Relaxed point defects in Bi2WO6 (Pca21)

Each is one defect in a periodic cell, named by the atoms that it adds and removes. Nearby atoms may have rearranged, and its site needn't be the most stable one. Unless it was free, the lattice is the bulk crystal's, which may come from another functional.

Bi in place of one O atom (Bi33O95W16, charge +3), loosely relaxed in r2SCAN:
144
Lattice="0 0 -10.9997 10.9602 0 -5.4998 0 -16.569 0" pbc="T T T"
W 10.936 -4.173 -16.367
O 10.6 -2.412 -15.965
O 9.621 -8.221 -15.073
O 9.532 -16.566 -14.992
O 9.78 -12.803 -14.981
O 9.754 -4.535 -14.607
Bi 8.316 -9.534 -13.894
Bi 8.068 -15.307 -13.797
W 5.497 -12.476 -13.712
Bi 10.854 -1.239 -13.735
W 8.29 -4.159 -13.597
O 5.768 -14.293 -13.448
O 10.42 -10.689 -13.31
O 5.185 -10.683 -13.205
O 7.825 -5.921 -13.239
O 8.693 -2.395 -13.137
O 3.892 -12.837 -12.266
O 9.545 -8.363 -12.254
O 4.12 -8.284 -12.308
O 6.823 -8.264 -12.317
O 9.652 -16.56 -12.226
O 4.127 -16.522 -12.211
O 9.396 -12.731 -12.178
O 6.699 -3.813 -12.159
O 6.883 -0.028 -12.249
O 6.652 -12.425 -11.922
O 4.031 -4.487 -11.876
O 9.554 -4.531 -11.864
Bi 5.514 -9.589 -11.132
Bi 2.675 -7.078 -11.074
Bi 8.136 -7.014 -11.068
Bi 0.08 -15.299 -11.004
Bi 5.574 -15.346 -11.007
W 2.71 -12.508 -10.966
Bi 10.291 -9.957 -10.977
Bi 8.324 -1.265 -11.019
Bi 2.835 -1.249 -10.985
W 8.123 -12.615 -10.922
W 5.482 -4.118 -10.873
W 10.954 -4.095 -10.831
O 3.223 -10.681 -10.698
O 8.275 -10.668 -10.632
O 7.974 -14.395 -10.527
O 2.335 -14.245 -10.485
O 0.359 -6.041 -10.502
O 5.933 -5.896 -10.458
O 5.074 -2.345 -10.457
O 10.524 -2.349 -10.425
O 4.212 -8.294 -9.673
O 1.286 -16.532 -9.469
O 4.074 -16.5 -9.49
O 4.258 -12.775 -9.458
O 9.741 -12.628 -9.495
O 9.537 -8.37 -9.519
O 6.895 -8.253 -9.523
O 6.767 -0.022 -9.479
O 9.531 -0.001 -9.457
O 1.534 -8.286 -9.383
O 1.524 -3.977 -9.379
O 7.076 -3.762 -9.429
O 6.988 -12.393 -9.177
O 1.476 -12.065 -9.205
O 4.232 -4.45 -9.114
O 9.738 -4.54 -9.142
Bi 3.093 -9.839 -8.645
Bi 0.066 -6.947 -8.537
Bi 5.557 -6.972 -8.381
Bi 5.335 -1.257 -8.264
Bi 8.109 -15.355 -8.236
Bi 2.614 -15.28 -8.245
W 5.497 -12.516 -8.175
W 0.015 -12.43 -8.196
W 10.955 -12.426 -8.177
Bi 8.165 -9.527 -8.213
W 8.275 -4.138 -8.15
Bi 10.846 -1.276 -8.25
W 2.784 -4.068 -8.116
O 5.245 -10.668 -7.952
O 7.731 -5.898 -7.777
O 3.048 -2.262 -7.84
O 5.756 -14.286 -7.65
O 0.395 -14.184 -7.696
O 10.49 -10.665 -7.693
O 8.717 -2.375 -7.719
O 2.454 -5.822 -7.455
O 4.061 -8.479 -6.891
O 6.769 -8.267 -6.796
O 9.499 -8.285 -6.799
O 1.418 -16.566 -6.724
O 9.634 -16.561 -6.733
O 4.142 -16.542 -6.73
O 9.396 -12.795 -6.71
O 3.912 -12.599 -6.708
O 6.903 -0.041 -6.729
O 1.222 -3.731 -6.596
O 6.804 -3.736 -6.644
O 6.736 -12.162 -6.437
O 1.243 -12.039 -6.438
O 9.508 -4.519 -6.398
O 4.099 -4.158 -6.382
Bi 2.019 -8.655 -5.974
Bi 10.768 -9.651 -5.627
Bi 8.042 -6.937 -5.608
Bi 0.085 -15.299 -5.505
Bi 5.593 -15.321 -5.503
Bi 5.376 -9.557 -5.544
Bi 8.319 -1.283 -5.511
Bi 2.841 -1.234 -5.498
W 8.189 -12.473 -5.425
W 2.675 -12.398 -5.421
W 5.585 -3.977 -5.356
Bi 2.826 -6.071 -5.245
O 2.357 -14.16 -5.059
O 8.64 -10.66 -5.071
O 3.059 -10.458 -5.106
O 7.824 -14.255 -4.989
O 0.617 -5.889 -4.959
O 5.827 -5.822 -5.025
O 5.258 -2.198 -4.938
O 6.888 -8.244 -4.087
O 4.022 -16.565 -3.957
O 4.237 -12.552 -4.001
O 4.196 -8.315 -4.005
O 6.809 -0.056 -3.981
O 1.322 -0.015 -4.015
O 1.277 -8.669 -3.87
O 7.126 -3.785 -3.917
O 1.583 -3.716 -3.864
O 1.458 -12.063 -3.683
O 6.976 -12.133 -3.681
O 4.303 -4.218 -3.58
Bi 0.127 -7.184 -2.82
Bi 5.566 -7.01 -2.823
Bi 5.354 -1.265 -2.751
Bi 2.612 -15.326 -2.734
Bi 2.938 -9.63 -2.711
W 2.802 -4.086 -2.576
O 2.421 -5.926 -2.408
O 0.336 -14.211 -2.305
O 3.085 -2.306 -2.063
O 1.413 -16.555 -1.228
O 1.363 -8.37 -1.24
O 1.243 -3.945 -1.11
O 1.244 -12.153 -0.942

Bi in place of one O atom (Bi33O95W16, charge +5), loosely relaxed in r2SCAN:
144
Lattice="0 0 -10.9997 10.9602 0 -5.4998 0 -16.569 0" pbc="T T T"
W 10.941 -4.041 -16.455
O 10.638 -2.313 -15.977
O 9.631 -8.252 -15.103
O 9.509 -16.536 -15.001
O 9.739 -12.718 -14.892
O 9.676 -4.523 -14.764
Bi 10.951 -6.747 -14.395
Bi 8.375 -9.652 -13.983
Bi 8.067 -15.292 -13.78
Bi 10.814 -1.218 -13.742
W 5.483 -12.448 -13.645
Bi 5.837 -7.083 -13.612
W 8.264 -4.166 -13.648
O 8.571 -2.377 -13.347
O 5.823 -14.233 -13.239
O 5.043 -10.655 -13.243
O 7.963 -5.967 -13.203
O 10.496 -10.691 -13.114
O 4.189 -8.276 -12.296
O 9.604 -16.526 -12.244
O 3.898 -12.742 -12.163
O 6.993 -8.378 -12.244
O 6.707 -3.847 -12.2
O 4.138 -0.006 -12.235
O 6.857 -0.015 -12.246
O 9.366 -12.777 -12.108
O 9.932 -8.299 -12.031
O 4.052 -4.536 -11.982
O 9.553 -4.334 -11.993
O 6.665 -12.207 -11.867
Bi 2.707 -7.023 -11.188
Bi 5.438 -9.619 -11.079
Bi 0.097 -15.301 -11.004
Bi 5.533 -15.323 -11.016
Bi 2.812 -1.285 -11.023
Bi 8.294 -1.214 -10.992
W 8.098 -12.559 -10.86
W 2.697 -12.447 -10.875
Bi 8.245 -7.084 -10.946
W 5.471 -4.168 -10.934
W 10.94 -4.008 -10.897
Bi 10.466 -10.127 -10.829
O 0.296 -6.006 -10.825
O 5.967 -5.962 -10.558
O 7.802 -14.312 -10.464
O 2.312 -14.199 -10.457
O 8.456 -10.652 -10.546
O 3.184 -10.627 -10.469
O 5.038 -2.411 -10.495
O 10.607 -2.252 -10.544
O 4.233 -8.285 -9.58
O 1.46 -8.216 -9.555
O 9.501 -16.534 -9.491
O 6.945 -8.305 -9.53
O 1.289 0 -9.481
O 4.022 -0.004 -9.513
O 6.761 -0.046 -9.502
O 4.256 -12.764 -9.405
O 9.748 -12.698 -9.423
O 9.623 -8.441 -9.436
O 1.449 -4.074 -9.393
O 6.977 -3.812 -9.44
O 4.163 -4.589 -9.211
O 9.7 -4.382 -9.241
O 6.935 -12.182 -9.127
O 1.46 -12.058 -9.119
Bi 2.958 -9.614 -8.498
Bi 5.647 -6.938 -8.442
Bi 2.613 -15.313 -8.266
Bi 5.305 -1.309 -8.305
Bi 8.055 -15.34 -8.232
Bi 8.237 -9.581 -8.186
W 8.251 -4.08 -8.208
Bi 10.809 -1.222 -8.249
W 5.463 -12.47 -8.117
W 0.013 -12.448 -8.119
W 2.752 -4.208 -8.146
O 5.017 -10.622 -7.798
O 7.849 -5.889 -7.817
O 3.088 -2.413 -7.837
O 8.578 -2.287 -7.819
O 0.367 -14.219 -7.71
O 5.821 -14.231 -7.688
O 10.51 -10.643 -7.736
O 2.353 -5.945 -7.54
O 6.793 -8.308 -6.825
O 9.519 -8.292 -6.771
O 4.12 -0.009 -6.759
O 1.392 -16.566 -6.735
O 9.614 -16.534 -6.744
O 9.396 -12.753 -6.65
O 3.917 -12.737 -6.661
O 4.054 -8.177 -6.691
O 6.868 -0.025 -6.729
O 1.265 -3.806 -6.615
O 6.806 -3.775 -6.647
O 9.529 -4.307 -6.507
O 1.238 -12.141 -6.357
O 6.721 -12.076 -6.394
O 4.141 -4.386 -6.447
Bi 1.031 -7.551 -6.148
Bi 10.865 -9.636 -5.666
Bi 5.342 -9.624 -5.647
Bi 8.041 -7.005 -5.639
Bi 0.083 -15.278 -5.517
Bi 5.533 -15.334 -5.512
Bi 2.79 -1.228 -5.51
Bi 8.294 -1.226 -5.513
W 2.71 -12.437 -5.367
W 8.17 -12.448 -5.381
W 5.574 -3.97 -5.385
Bi 3.705 -6.552 -5.274
O 5.765 -6.004 -5.155
O 0.276 -5.954 -5.052
O 7.79 -14.201 -4.958
O 3.18 -10.632 -5.012
O 8.643 -10.62 -5.019
O 5.17 -2.253 -5.046
O 2.343 -14.212 -4.934
O 1.384 -8.288 -4.136
O 6.952 -8.324 -4.04
O 4.303 -8.236 -3.968
O 1.296 -0.002 -4.004
O 4.021 0.002 -3.989
O 6.778 -0.017 -3.995
O 4.28 -12.743 -3.932
O 6.973 -3.991 -3.932
O 1.498 -3.836 -3.913
O 4.206 -4.429 -3.745
O 1.466 -12.078 -3.622
O 6.964 -12.069 -3.618
Bi 2.935 -9.574 -2.909
Bi 2.599 -15.291 -2.782
Bi 0.106 -7.081 -2.752
W 2.763 -4.136 -2.665
Bi 5.347 -1.228 -2.71
W 0.01 -12.441 -2.616
O 2.333 -5.939 -2.324
O 0.379 -14.205 -2.209
O 3.152 -2.375 -2.225
O 1.361 -8.348 -1.362
O 1.279 -3.799 -1.159
O 1.391 -0.013 -1.241
O 1.242 -12.072 -0.873

Bi in place of one O atom (Bi33O95W16, charge -1), loosely relaxed in r2SCAN:
144
Lattice="0 0 -10.9997 10.9602 0 -5.4998 0 -16.569 0" pbc="T T T"
W 10.95 -4.199 -16.387
O 10.523 -2.441 -15.957
O 9.793 -12.063 -15.092
O 9.606 -8.216 -15.033
O 9.481 -0.143 -14.977
O 9.712 -4.564 -14.65
Bi 8.038 -15.325 -13.808
Bi 8.287 -9.419 -13.759
W 5.49 -12.416 -13.682
W 8.251 -4.213 -13.651
Bi 10.824 -1.354 -13.731
Bi 10.881 -14.442 -13.456
O 5.005 -10.642 -13.293
O 7.767 -5.968 -13.267
O 5.905 -14.183 -13.232
O 10.734 -10.137 -13.207
O 8.64 -2.443 -13.196
O 4.148 -16.545 -12.276
O 9.375 -12.196 -12.304
O 4.047 -8.302 -12.294
O 6.793 -8.298 -12.298
O 3.905 -12.785 -12.243
O 9.485 -8.178 -12.219
O 6.682 -3.871 -12.175
O 6.848 -0.149 -12.213
O 9.666 -0.21 -12.092
O 6.681 -12.023 -11.895
O 9.508 -4.554 -11.908
O 3.994 -4.449 -11.9
Bi 5.339 -9.606 -11.08
Bi 0.14 -15.347 -11.002
Bi 5.637 -15.348 -11.044
W 8.198 -12.311 -10.958
Bi 10.812 -9.46 -10.976
Bi 2.627 -7.055 -11.048
Bi 8.053 -6.979 -11.02
Bi 8.292 -1.411 -10.992
Bi 2.863 -1.306 -11.01
W 2.728 -12.418 -10.938
W 5.459 -4.181 -10.895
W 10.95 -4.193 -10.887
O 8.014 -14.145 -10.722
O 3.255 -10.64 -10.611
O 2.332 -14.186 -10.46
O 0.483 -5.957 -10.49
O 5.835 -5.973 -10.54
O 8.543 -10.526 -10.404
O 10.528 -2.458 -10.373
O 5.148 -2.396 -10.437
O 4.13 -0.072 -9.571
O 4.281 -12.765 -9.471
O 9.811 -12.657 -9.514
O 1.449 -8.322 -9.516
O 4.181 -8.301 -9.537
O 6.889 -8.281 -9.513
O 9.619 -8.178 -9.488
O 1.398 -0.16 -9.53
O 6.821 -0.002 -9.504
O 7.042 -3.91 -9.436
O 1.549 -3.813 -9.417
O 9.453 -0.207 -9.365
O 6.966 -12.212 -9.163
O 1.571 -11.892 -9.213
O 4.215 -4.491 -9.155
O 9.698 -4.601 -9.149
Bi 2.711 -15.355 -8.283
W 0.034 -11.848 -8.295
Bi 2.901 -9.562 -8.299
Bi 8.317 -9.534 -8.303
Bi 0.153 -7.042 -8.302
Bi 5.577 -7.03 -8.299
Bi 5.394 -1.324 -8.316
Bi 8.15 -15.383 -8.241
W 5.494 -12.497 -8.171
Bi 10.836 -1.416 -8.19
W 8.246 -4.228 -8.142
W 2.768 -4.149 -8.141
O 5.817 -14.3 -7.779
O 5.089 -10.696 -7.782
O 10.542 -10.587 -7.793
O 2.326 -5.922 -7.752
O 7.77 -5.989 -7.749
O 8.644 -2.464 -7.706
O 3.191 -2.369 -7.731
O 4.059 -8.294 -6.787
O 6.751 -8.277 -6.762
O 9.528 -8.182 -6.793
O 6.979 0 -6.767
O 3.878 -12.797 -6.714
O 9.348 -12.668 -6.746
O 1.332 -8.263 -6.715
O 6.684 -3.874 -6.675
O 1.2 -3.789 -6.664
O 1.478 -0.102 -6.653
O 4.248 -0.085 -6.714
O 9.642 -0.062 -6.716
O 1.27 -11.986 -6.494
O 6.635 -12.278 -6.392
O 9.516 -4.587 -6.414
O 4.002 -4.474 -6.399
Bi 5.577 -15.354 -5.57
Bi 5.372 -9.592 -5.573
Bi 10.758 -9.523 -5.621
Bi 8.057 -6.993 -5.558
Bi 2.638 -7.011 -5.537
Bi 2.863 -1.342 -5.513
Bi 8.318 -1.335 -5.492
W 2.669 -12.423 -5.434
W 8.158 -12.323 -5.441
W 5.463 -4.172 -5.391
Bi 0.068 -15.454 -5.28
O 8.36 -10.47 -5.321
O 2.246 -14.182 -4.973
O 3.177 -10.655 -5.027
O 0.476 -5.954 -5.023
O 5.864 -5.96 -5.003
O 5.128 -2.398 -4.948
O 8.05 -14.095 -4.807
O 6.749 -0.102 -4.105
O 4.067 -16.549 -4.016
O 4.308 -12.774 -3.979
O 1.433 -8.274 -4.002
O 4.168 -8.307 -4.04
O 6.87 -8.281 -4.006
O 1.553 -3.861 -3.92
O 7.058 -3.868 -3.945
O 1.395 -0.226 -3.889
O 1.486 -12.062 -3.656
O 6.949 -12.011 -3.669
O 4.232 -4.49 -3.645
Bi 2.866 -9.599 -2.833
Bi 0.138 -6.983 -2.778
Bi 5.547 -7.021 -2.803
Bi 5.344 -1.305 -2.794
Bi 2.627 -15.381 -2.748
W 0.007 -12.393 -2.674
W 2.773 -4.163 -2.639
O 2.357 -5.948 -2.251
O 3.151 -2.373 -2.25
O 0.345 -14.177 -2.24
O 1.296 -8.305 -1.257
O 1.206 -3.838 -1.168
O 1.454 -0.065 -1.227
O 1.256 -12.07 -0.921

Bi in place of one O atom (Bi33O95W16, charge -3), loosely relaxed in r2SCAN:
144
Lattice="0 0 -10.9997 10.9602 0 -5.4998 0 -16.569 0" pbc="T T T"
Bi 10.944 -9.556 -16.481
O 10.583 -2.279 -15.977
O 9.542 -16.514 -15.008
O 9.682 -12.803 -14.903
O 9.637 -8.325 -14.939
O 9.669 -4.411 -14.713
Bi 8.073 -15.246 -13.848
Bi 8.338 -9.62 -13.756
Bi 5.603 -6.955 -13.801
Bi 10.849 -1.218 -13.786
W 5.46 -12.539 -13.627
W 8.259 -4.109 -13.63
O 5.776 -14.384 -13.389
O 5.156 -10.684 -13.252
O 10.385 -10.68 -13.305
O 7.809 -5.889 -13.275
O 8.681 -2.336 -13.188
O 4.04 -8.291 -12.339
O 6.901 -0.029 -12.268
O 4.173 -16.531 -12.236
O 9.662 -16.549 -12.247
O 4.005 -12.837 -12.154
O 6.704 -8.212 -12.246
O 9.47 -12.748 -12.118
O 6.771 -12.428 -12.088
O 9.323 -8.5 -12.063
O 6.757 -3.755 -12.117
O 4.071 -4.422 -11.956
O 9.571 -4.492 -11.949
Bi 5.423 -9.622 -11.215
Bi 5.617 -15.288 -11.073
Bi 8.346 -1.249 -11.054
Bi 8.084 -7.061 -10.967
Bi 2.665 -7.021 -11.02
Bi 2.851 -1.22 -11.048
W 8.132 -12.553 -10.851
W 2.721 -12.463 -10.898
O 2.999 -10.583 -10.904
W 0.017 -4.065 -10.903
W 5.485 -4.106 -10.888
O 8.12 -10.658 -10.656
Bi 10.332 -9.959 -10.648
O 0.486 -5.844 -10.59
O 7.896 -14.403 -10.529
O 5.931 -5.874 -10.538
O 5.075 -2.32 -10.466
O 10.545 -2.334 -10.47
O 2.39 -14.253 -10.415
O 1.449 -8.24 -9.647
O 4.257 -8.165 -9.641
O 9.502 -16.552 -9.478
O 1.298 -16.529 -9.507
O 4.037 -16.531 -9.49
O 6.762 -0.025 -9.512
O 9.585 -12.588 -9.418
O 4.122 -12.473 -9.362
O 6.951 -8.274 -9.409
O 9.623 -8.298 -9.353
O 6.98 -3.779 -9.359
O 1.52 -3.742 -9.399
O 6.784 -12.407 -9.316
O 1.331 -12.055 -9.337
O 4.191 -4.437 -9.196
O 9.658 -4.444 -9.193
Bi 3.323 -9.885 -8.635
Bi 0.115 -6.956 -8.362
Bi 8.077 -15.296 -8.326
Bi 2.623 -15.246 -8.291
Bi 5.337 -1.253 -8.293
Bi 10.838 -1.232 -8.295
Bi 5.593 -6.997 -8.246
W 10.914 -12.45 -8.095
W 0.004 -12.423 -8.101
W 2.76 -4.107 -8.148
W 8.247 -4.108 -8.123
W 5.487 -12.526 -8.04
Bi 8.253 -9.484 -8.029
O 5.675 -14.368 -7.797
O 0.375 -14.251 -7.751
O 2.315 -5.856 -7.774
O 5.347 -10.623 -7.69
O 10.637 -10.631 -7.695
O 7.835 -5.867 -7.689
O 3.149 -2.318 -7.703
O 8.651 -2.315 -7.724
O 1.427 -16.563 -6.762
O 4.31 -8.222 -6.822
O 6.91 -0.021 -6.759
O 4.172 -16.558 -6.729
O 9.653 -16.528 -6.747
O 9.502 -12.778 -6.659
Bi 1.434 -8.871 -6.725
O 6.931 -8.247 -6.69
O 3.985 -12.689 -6.641
O 6.856 -12.356 -6.567
O 1.337 -12.1 -6.573
O 9.579 -8.264 -6.645
O 1.261 -3.767 -6.622
O 6.772 -3.739 -6.599
O 4.105 -4.43 -6.459
O 9.561 -4.399 -6.451
Bi 0.122 -15.231 -5.585
Bi 5.607 -15.296 -5.539
Bi 5.377 -9.553 -5.525
Bi 2.848 -1.246 -5.546
Bi 8.351 -1.244 -5.546
Bi 8.159 -6.978 -5.423
W 0.008 -4.114 -5.376
W 5.495 -4.075 -5.376
W 8.236 -12.495 -5.332
W 2.694 -12.401 -5.334
Bi 2.784 -6.852 -5.297
O 8.545 -10.677 -5.061
O 2.325 -14.259 -5.049
O 7.867 -14.343 -4.992
O 3.183 -10.622 -5.026
O 5.948 -5.859 -4.985
O 5.081 -2.3 -4.986
O 0.501 -5.854 -4.929
O 1.295 -16.566 -4.033
O 4.037 -16.526 -3.999
O 4.193 -8.272 -4.021
O 6.926 -8.219 -3.976
O 6.797 -0.036 -4.017
O 4.129 -12.764 -3.887
O 1.54 -3.698 -3.892
O 7.003 -3.733 -3.862
O 6.814 -12.247 -3.827
O 1.315 -12.126 -3.842
O 1.524 -8.139 -3.836
O 4.22 -4.377 -3.668
Bi 2.573 -15.219 -2.876
Bi 2.827 -9.547 -2.759
Bi 5.342 -1.227 -2.772
Bi 0.151 -6.972 -2.709
W 2.769 -4.065 -2.633
O 0.285 -14.3 -2.418
O 2.295 -5.827 -2.272
O 3.163 -2.278 -2.202
O 1.433 -16.537 -1.264
O 1.321 -8.296 -1.26
O 1.34 -12.351 -1.094
O 1.265 -3.69 -1.15
Bi 0.118 -15.263 -0.062

Bi in place of one O atom (Bi33O95W16, charge +2, atomic moments summing to 0.9 μB), loosely relaxed in r2SCAN:
144
Lattice="0 0 -10.9997 10.9602 0 -5.4998 0 -16.569 0" pbc="T T T"
W 10.912 -4.127 -16.423
O 10.528 -2.373 -15.951
O 9.663 -8.232 -15.071
O 9.73 -12.786 -15.02
O 9.519 -0.043 -14.973
O 9.684 -4.521 -14.649
Bi 8.091 -15.336 -13.755
W 10.954 -12.556 -13.751
Bi 8.295 -9.418 -13.839
W 8.206 -4.14 -13.676
Bi 10.834 -1.316 -13.741
W 5.72 -12.36 -13.388
O 5.015 -10.65 -13.318
O 7.636 -5.893 -13.318
O 8.589 -2.381 -13.213
O 5.953 -14.205 -13.14
O 10.909 -10.794 -13.123
O 9.377 -7.936 -12.465
O 3.976 -8.294 -12.299
O 6.696 -8.271 -12.32
O 4.143 -16.558 -12.232
O 9.413 -12.709 -12.197
O 6.632 -3.818 -12.197
O 6.904 -0.023 -12.231
O 9.63 -0.03 -12.228
O 4.04 -12.749 -12.139
O 6.824 -11.988 -11.873
O 9.424 -4.538 -11.913
O 3.932 -4.348 -11.883
Bi 2.622 -6.974 -11.06
Bi 7.879 -6.828 -11.149
Bi 0.099 -15.393 -10.989
Bi 5.598 -15.315 -10.999
Bi 5.316 -9.537 -11.044
Bi 10.72 -8.886 -10.988
Bi 2.874 -1.31 -10.982
Bi 8.303 -1.301 -11.014
W 10.893 -4.176 -10.926
W 5.415 -4.09 -10.908
W 2.816 -12.517 -10.834
W 8.302 -12.405 -10.749
O 0.434 -5.919 -10.594
O 5.75 -5.928 -10.566
O 2.442 -14.313 -10.502
O 3.138 -10.701 -10.456
O 10.522 -2.405 -10.476
O 5.139 -2.297 -10.476
O 7.829 -14.177 -10.435
O 8.737 -10.606 -10.445
O 1.405 -8.279 -9.588
O 4.119 -8.283 -9.557
O 6.813 -8.31 -9.566
O 9.921 -12.808 -9.484
O 7.029 -3.874 -9.476
O 1.548 -3.812 -9.472
O 1.334 -0.104 -9.466
O 4.066 -0.014 -9.478
O 6.807 -0.02 -9.476
O 9.535 -0.042 -9.5
O 4.349 -12.812 -9.436
O 9.475 -7.943 -9.4
O 6.999 -12.046 -9.161
O 1.529 -12.287 -9.147
O 9.688 -4.507 -9.137
O 4.243 -4.368 -9.14
Bi 5.536 -7.009 -8.351
Bi 0.127 -6.893 -8.429
Bi 8.127 -15.314 -8.257
Bi 2.796 -9.562 -8.335
Bi 8.327 -9.461 -8.331
Bi 5.386 -1.278 -8.263
Bi 10.811 -1.348 -8.278
Bi 2.627 -15.374 -8.247
W 8.209 -4.162 -8.158
W 2.752 -4.096 -8.168
W 5.553 -12.432 -8.13
O 4.988 -10.672 -7.795
O 10.658 -10.681 -7.828
O 2.397 -5.897 -7.81
O 0.386 -14.269 -7.706
O 6.01 -14.213 -7.731
O 7.746 -5.936 -7.747
O 8.582 -2.382 -7.735
O 3.091 -2.324 -7.702
O 4.044 -8.256 -6.825
O 6.764 -8.305 -6.795
O 9.544 -8.219 -6.77
O 1.354 -8.132 -6.85
O 4.09 -12.898 -6.667
O 9.391 -12.681 -6.702
O 1.126 -3.859 -6.729
O 6.624 -3.819 -6.713
O 1.403 -0.085 -6.734
O 9.66 -0.063 -6.715
O 4.178 -0.005 -6.746
O 6.935 -0.039 -6.748
O 6.73 -12.018 -6.437
O 9.438 -4.483 -6.398
O 3.953 -4.418 -6.381
Bi 5.341 -9.55 -5.647
Bi 10.819 -9.505 -5.566
Bi 8.063 -6.961 -5.616
Bi 2.667 -6.911 -5.632
Bi 0.109 -15.412 -5.475
Bi 5.659 -15.322 -5.543
Bi 2.878 -1.287 -5.514
Bi 8.334 -1.318 -5.507
W 8.157 -12.383 -5.374
Bi 0.525 -11.707 -5.405
W 5.436 -4.12 -5.405
O 2.791 -10.922 -5.338
O 2.421 -14.415 -5.183
W 3.171 -12.755 -5.137
O 7.787 -14.188 -5.012
O 8.631 -10.606 -5.005
O 0.396 -5.95 -5.024
O 5.852 -5.922 -5.039
O 5.094 -2.33 -4.968
O 4.096 -8.336 -4.093
O 6.866 -8.301 -4.061
O 4.043 -16.567 -3.958
O 1.397 -8.152 -3.987
O 1.548 -3.841 -3.98
O 7.041 -3.79 -3.992
O 1.299 -0.072 -3.955
O 6.791 -0.031 -3.988
O 4.426 -12.849 -3.836
O 7.01 -12.093 -3.638
O 4.236 -4.435 -3.635
O 1.631 -12.432 -3.492
Bi 5.511 -7.009 -2.89
Bi 2.768 -9.471 -2.752
Bi 5.347 -1.287 -2.785
Bi 2.612 -15.425 -2.659
Bi 0.13 -6.833 -2.72
W 2.748 -4.1 -2.671
W 0.073 -12.51 -2.394
O 3.092 -2.315 -2.26
O 2.344 -5.885 -2.247
O 0.269 -14.347 -2.089
O 1.316 -8.258 -1.302
O 1.123 -3.78 -1.234
O 1.43 -0.098 -1.203
O 1.312 -12.209 -0.87

Bi in place of one O atom (Bi33O95W16, charge +4, atomic moments summing to 0.9 μB), loosely relaxed in r2SCAN:
144
Lattice="0 0 -10.9997 10.9602 0 -5.4998 0 -16.569 0" pbc="T T T"
W 10.922 -4.174 -16.369
O 10.584 -2.418 -15.954
O 9.618 -8.215 -15.08
O 9.525 -16.565 -14.995
O 9.784 -12.77 -14.982
O 9.736 -4.548 -14.614
Bi 8.324 -9.543 -13.905
Bi 8.065 -15.298 -13.804
W 5.497 -12.469 -13.707
Bi 10.847 -1.242 -13.739
W 8.276 -4.168 -13.604
O 5.776 -14.282 -13.432
O 10.452 -10.672 -13.295
O 5.184 -10.676 -13.2
O 7.808 -5.928 -13.238
O 8.673 -2.408 -13.152
O 3.898 -12.821 -12.254
O 4.128 -8.28 -12.284
O 6.833 -8.272 -12.316
O 9.563 -8.343 -12.27
O 6.877 -0.02 -12.252
O 9.642 -16.563 -12.231
O 4.123 -16.522 -12.215
O 9.396 -12.719 -12.18
O 6.681 -3.819 -12.173
O 6.661 -12.405 -11.92
O 4.018 -4.498 -11.869
O 9.547 -4.545 -11.88
Bi 5.539 -9.592 -11.117
Bi 2.671 -7.069 -11.054
Bi 8.131 -7.002 -11.074
Bi 0.074 -15.3 -11.008
Bi 5.566 -15.337 -11.008
W 2.709 -12.514 -10.957
Bi 10.259 -9.938 -10.987
Bi 8.311 -1.26 -11.018
Bi 2.829 -1.246 -10.983
W 8.127 -12.61 -10.919
W 5.477 -4.126 -10.877
W 10.947 -4.109 -10.844
O 3.215 -10.666 -10.675
O 8.291 -10.642 -10.652
O 7.967 -14.382 -10.534
O 2.334 -14.247 -10.491
O 0.366 -6.035 -10.506
O 5.933 -5.906 -10.464
O 5.071 -2.358 -10.451
O 10.526 -2.369 -10.431
O 4.227 -8.306 -9.647
O 1.284 -16.54 -9.474
O 4.066 -16.506 -9.494
O 4.259 -12.768 -9.455
O 9.741 -12.606 -9.498
O 9.574 -8.363 -9.521
O 6.915 -8.253 -9.526
O 6.769 -0.015 -9.487
O 9.526 -0.007 -9.464
O 1.521 -8.295 -9.38
O 1.525 -3.979 -9.384
O 7.088 -3.777 -9.449
O 6.985 -12.348 -9.184
O 1.488 -12.065 -9.194
O 9.748 -4.565 -9.15
O 4.235 -4.464 -9.098
Bi 3.087 -9.84 -8.672
Bi 0.063 -6.943 -8.536
Bi 5.579 -6.969 -8.376
Bi 5.34 -1.251 -8.271
Bi 2.609 -15.289 -8.243
Bi 8.108 -15.348 -8.235
W 5.5 -12.502 -8.176
W 0.017 -12.428 -8.192
Bi 8.201 -9.513 -8.207
W 8.28 -4.147 -8.167
Bi 10.839 -1.272 -8.248
W 2.777 -4.077 -8.119
O 5.2 -10.655 -7.942
O 7.733 -5.903 -7.777
O 3.069 -2.286 -7.831
O 5.775 -14.272 -7.672
O 0.382 -14.184 -7.707
O 10.524 -10.647 -7.712
O 8.702 -2.392 -7.718
O 2.436 -5.851 -7.464
O 4.074 -8.405 -6.794
O 6.784 -8.277 -6.799
O 9.506 -8.269 -6.797
O 9.629 -16.562 -6.737
O 4.139 -16.541 -6.733
O 9.395 -12.764 -6.715
O 3.917 -12.627 -6.707
O 6.74 -3.747 -6.679
O 1.41 0.002 -6.728
O 6.902 -0.029 -6.734
O 1.217 -3.746 -6.607
O 1.252 -12.06 -6.431
O 6.732 -12.141 -6.443
O 9.491 -4.521 -6.396
O 4.023 -4.209 -6.312
Bi 2.091 -8.746 -5.929
Bi 10.775 -9.639 -5.635
Bi 8.064 -6.947 -5.612
Bi 0.071 -15.307 -5.507
Bi 5.587 -15.308 -5.515
Bi 5.421 -9.548 -5.522
Bi 8.314 -1.269 -5.506
Bi 2.834 -1.221 -5.493
W 8.185 -12.456 -5.431
W 2.683 -12.437 -5.418
Bi 2.878 -6.004 -5.294
W 5.595 -3.99 -5.342
O 2.362 -14.193 -5.068
O 8.627 -10.641 -5.073
O 3.071 -10.49 -5.104
O 7.829 -14.238 -4.995
O 0.656 -5.901 -4.984
O 5.788 -5.843 -5.037
O 5.226 -2.228 -4.935
O 6.883 -8.255 -4.087
O 4.02 -16.559 -3.96
O 4.236 -12.562 -3.994
O 4.182 -8.336 -3.997
O 1.313 -0.017 -4.012
O 6.799 -0.043 -3.992
O 1.386 -8.571 -3.874
O 7.102 -3.812 -3.936
O 1.592 -3.746 -3.88
O 1.468 -12.09 -3.685
O 6.971 -12.125 -3.682
O 4.259 -4.297 -3.596
Bi 0.164 -7.135 -2.831
Bi 5.569 -7.026 -2.812
Bi 2.603 -15.325 -2.734
W -0.001 -12.421 -2.678
Bi 5.353 -1.246 -2.743
Bi 2.96 -9.627 -2.649
W 2.782 -4.091 -2.557
O 2.386 -5.929 -2.373
O 0.324 -14.206 -2.299
O 3.097 -2.318 -2.079
O 1.406 -16.558 -1.233
O 1.368 -8.357 -1.233
O 1.222 -3.923 -1.121
O 1.249 -12.153 -0.937
